Relaxed crystal structures

Y8As3S4 (C2/m), relaxed in r2SCAN:
{"group": "C2/m", "cell": {"a": 11.245, "b": 11.265, "c": 7.953, "beta": 134.82}, "sites": [["Y", "4g", 0, 0.2506, 0], ["Y", "4h", 0, 0.2528, 0.5], ["Y", "4i", 0.2534, 0, 0.5024], ["Y", "4i", 0.2559, 0, 0.009], ["As", "2a", 0, 0, 0], ["As", "4f", 0.25, 0.25, 0.5], ["S", "2b", 0, 0.5, 0], ["S", "2d", 0, 0.5, 0.5], ["S", "4e", 0.25, 0.25, 0]]}

In3AsS2 (Immm), relaxed in r2SCAN:
{"group": "Immm", "cell": {"a": 3.981, "b": 5.623, "c": 12.046}, "sites": [["In", "2a", 0, 0, 0], ["In", "4i", 0, 0, 0.3352], ["As", "2d", 0.5, 0, 0.5], ["S", "4j", 0.5, 0, 0.1787]]}

In3AsS2 (Pmma), relaxed in r2SCAN:
{"group": "Pmma", "cell": {"a": 14.292, "b": 4.109, "c": 5.935}, "sites": [["In", "2e", 0.25, 0, 0.5753], ["In", "4j", 0.4078, 0.5, 0.0854], ["As", "2f", 0.25, 0.5, 0.8433], ["S", "4i", 0.3936, 0, 0.3399]]}

In3AsS2 (Pmma), relaxed in r2SCANh:
{"group": "Pmma", "cell": {"a": 14.259, "b": 4.1, "c": 5.917}, "sites": [["In", "2e", 0.25, 0, 0.5762], ["In", "4j", 0.4078, 0.5, 0.0853], ["As", "2f", 0.25, 0.5, 0.8439], ["S", "4i", 0.3932, 0, 0.3397]]}

In3AsS2 (Immm), relaxed in r2SCANh:
{"group": "Immm", "cell": {"a": 3.936, "b": 5.633, "c": 12.099}, "sites": [["In", "2a", 0, 0, 0], ["In", "4i", 0, 0, 0.3356], ["As", "2d", 0.5, 0, 0.5], ["S", "4j", 0.5, 0, 0.1812]]}

BiAsS3 (Pna21), relaxed in r2SCAN:
{"group": "Pna2_1", "cell": {"a": 8.235, "b": 6.32, "c": 10.091}, "sites": [["Bi", "4a", 0.13, -0.0208, 0], ["As", "4a", 0.0572, 0.492, 0.204], ["S", "4a", 0.1652, 0.164, 0.2294], ["S", "4a", 0.0788, 0.5927, 0.42], ["S", "4a", 0.2757, 0.6582, 0.1127]]}

In3AsS3 (Cm), relaxed in r2SCAN:
{"group": "Cm", "cell": {"a": 13.755, "b": 4.08, "c": 7.134, "beta": 100.5}, "sites": [["In", "2a", 0, 0, 0], ["In", "2a", 0.222, 0, 0.7639], ["In", "2a", 0.4858, 0, 0.4924], ["As", "2a", 0.4159, 0, 0.8067], ["S", "2a", 0.1776, 0, 0.0746], ["S", "2a", 0.6706, 0, 0.5523], ["S", "2a", 0.9248, 0, 0.3001]]}

In3AsS3 (Cm), relaxed in r2SCAN:
{"group": "Cm", "cell": {"a": 8.001, "b": 8.185, "c": 6.866, "beta": 123.3}, "sites": [["In", "2a", 0, 0, 0], ["In", "4b", 0.026, 0.2642, 0.5186], ["As", "2a", 0.6172, 0, 0.8131], ["S", "2a", 0.1412, 0, 0.7504], ["S", "4b", 0.1476, 0.2541, 0.2492]]}

In3AsS3 (R3m), relaxed in r2SCAN:
{"group": "R3m", "cell": {"a": 8.165, "c": 9.696}, "sites": [["In", "9b", 0.1586, -0.1586, 0.3333], ["As", "3a", 0, 0, 0.1977], ["S", "9b", -0.1639, 0.1639, -0.0737]]}

BiAsS3 (Pnma), relaxed in r2SCAN:
{"group": "Pnma", "cell": {"a": 11.995, "b": 3.764, "c": 10.947}, "sites": [["As", "4c", 0.5641, 0.25, 0.1783], ["Bi", "4c", 0.6479, 0.75, 0.4826], ["S", "4c", 0.6251, 0.75, 0.0577], ["S", "4c", 0.7127, 0.25, 0.3044], ["S", "4c", 0.4587, 0.75, 0.366]]}
